Relaxed crystal structures

Al2O2BrCl (Pmm2), relaxed in r2SCAN+rVV10:
{"group": "Pmm2", "cell": {"a": 3.607, "b": 3.213, "c": 8.053}, "sites": [["Al", "1b", 0, 0.5, 0.1025], ["Al", "1c", 0.5, 0, 0.8992], ["O", "1a", 0, 0, 0.9548], ["O", "1d", 0.5, 0.5, 0.0463], ["Br", "1a", 0, 0, 0.3305], ["Cl", "1d", 0.5, 0.5, 0.6924]]}

Be2(BO3)Br (R32), relaxed in r2SCAN+rVV10:
{"group": "R32", "cell": {"a": 4.431, "c": 16.431}, "sites": [["Be", "6c", 0, 0, 0.3604], ["B", "3a", 0, 0, 0], ["O", "9d", 0.3092, 0, 0], ["Br", "3b", 0, 0, 0.5]]}

Be2(BO3)Br (C2), relaxed in r2SCAN+rVV10:
{"group": "C2", "cell": {"a": 7.679, "b": 4.426, "c": 6.088, "beta": 116.13}, "sites": [["Be", "4c", 0.3613, 0, 0.0818], ["B", "2a", 0, 0.0015, 0], ["O", "2a", 0, 0.3111, 0], ["O", "4c", 0.152, 0.8474, -0.0077], ["Br", "2b", 0.5, 0.9566, 0.5]]}

BeBO2Br (P21), relaxed in r2SCAN+rVV10:
{"group": "P2_1", "cell": {"a": 5.136, "b": 4.287, "c": 7.433, "beta": 95.77}, "sites": [["Be", "2a", 0.6272, 0.5, 0.0886], ["B", "2a", 0.8775, -0.0204, -0.0004], ["O", "2a", 0.8914, 0.3052, -0.0145], ["O", "2a", 0.6438, 0.8437, -0.0017], ["Br", "2a", 0.7357, 0.4554, 0.3597]]}

Be3O(BO3)Br (C2), relaxed in r2SCAN+rVV10:
{"group": "C2", "cell": {"a": 5.157, "b": 9.008, "c": 5.824, "beta": 111.8}, "sites": [["Be", "4c", 0.2731, 0.7515, 0.0669], ["Be", "2a", 0, 0.5066, 0], ["B", "2a", 0, 0.0035, 0], ["O", "2a", 0, 0.1565, 0], ["O", "4c", 0.2271, 0.9253, -0.0126], ["O", "2a", 0, 0.6699, 0], ["Br", "2b", 0.5, 0.7921, 0.5]]}

Be2(BO3)Br (P3), relaxed in r2SCAN+rVV10:
{"group": "P3", "cell": {"a": 4.447, "c": 5.661}, "sites": [["Be", "1b", "1/3", "2/3", 0.098], ["Be", "1c", "2/3", "1/3", 0.9789], ["B", "1a", 0, 0, -0.0021], ["O", "3d", 0.309, 0.0013, -0.0001], ["Br", "1b", "1/3", "2/3", 0.4758]]}

Be2(BO3)Br (C2), relaxed in r2SCAN+rVV10:
{"group": "C2", "cell": {"a": 7.656, "b": 4.434, "c": 5.946, "beta": 113.71}, "sites": [["Be", "4c", 0.14, 0, 0.9172], ["B", "2a", 0, 0.5031, 0], ["O", "2a", 0, 0.194, 0], ["O", "4c", 0.1586, 0.6586, 0.0133], ["Br", "2b", 0, 0.9258, 0.5]]}

Be2(BO3)Br (R3), relaxed in r2SCAN+rVV10:
{"group": "R3", "cell": {"a": 4.444, "c": 17.257}, "sites": [["Be", "3a", 0, 0, 0.696], ["Be", "3a", 0, 0, 0.3244], ["B", "3a", 0, 0, -0.0048], ["O", "9b", 0.309, -0.0003, -0.0028], ["Br", "3a", 0, 0, 0.8202]]}

Be2(BO3)Br (C2), relaxed in r2SCAN:
{"group": "C2", "cell": {"a": 7.678, "b": 4.44, "c": 6.023, "beta": 114.22}, "sites": [["Be", "4c", 0.14, 0, 0.9185], ["B", "2a", 0, 0.5015, 0], ["O", "2a", 0, 0.1926, 0], ["O", "4c", 0.1566, 0.6564, 0.0066], ["Br", "2b", 0, 0.96, 0.5]]}

Al2O2BrCl (Pmm2), relaxed in r2SCAN:
{"group": "Pmm2", "cell": {"a": 3.616, "b": 3.22, "c": 8.348}, "sites": [["Al", "1b", 0, 0.5, 0.0993], ["Al", "1c", 0.5, 0, 0.9033], ["O", "1a", 0, 0, 0.9572], ["O", "1d", 0.5, 0.5, 0.0449], ["Br", "1a", 0, 0, 0.3196], ["Cl", "1d", 0.5, 0.5, 0.7035]]}

Al2O2BrCl (Amm2), relaxed in r2SCAN+rVV10:
{"group": "Amm2", "cell": {"a": 3.608, "b": 3.21, "c": 16.899}, "sites": [["Al", "2a", 0, 0, 0.5492], ["Al", "2b", 0.5, 0, 0.9523], ["O", "2a", 0, 0, 0.9788], ["O", "2b", 0.5, 0, 0.5224], ["Br", "2a", 0, 0, 0.1579], ["Cl", "2b", 0.5, 0, 0.3537]]}

Al2O2BrCl (Pm), relaxed in r2SCAN+rVV10:
{"group": "Pm", "cell": {"a": 5.435, "b": 3.21, "c": 6.248, "beta": 113.72}, "sites": [["Al", "1a", 0.2147, 0, 0], ["Al", "1b", 0.7853, 0.5, -0.0921], ["O", "1a", 0.8505, 0, 0.8075], ["O", "1b", 0.149, 0.5, 0.1034], ["Br", "1b", 0.3005, 0.5, 0.6794], ["Cl", "1a", 0.6745, 0, 0.1968]]}
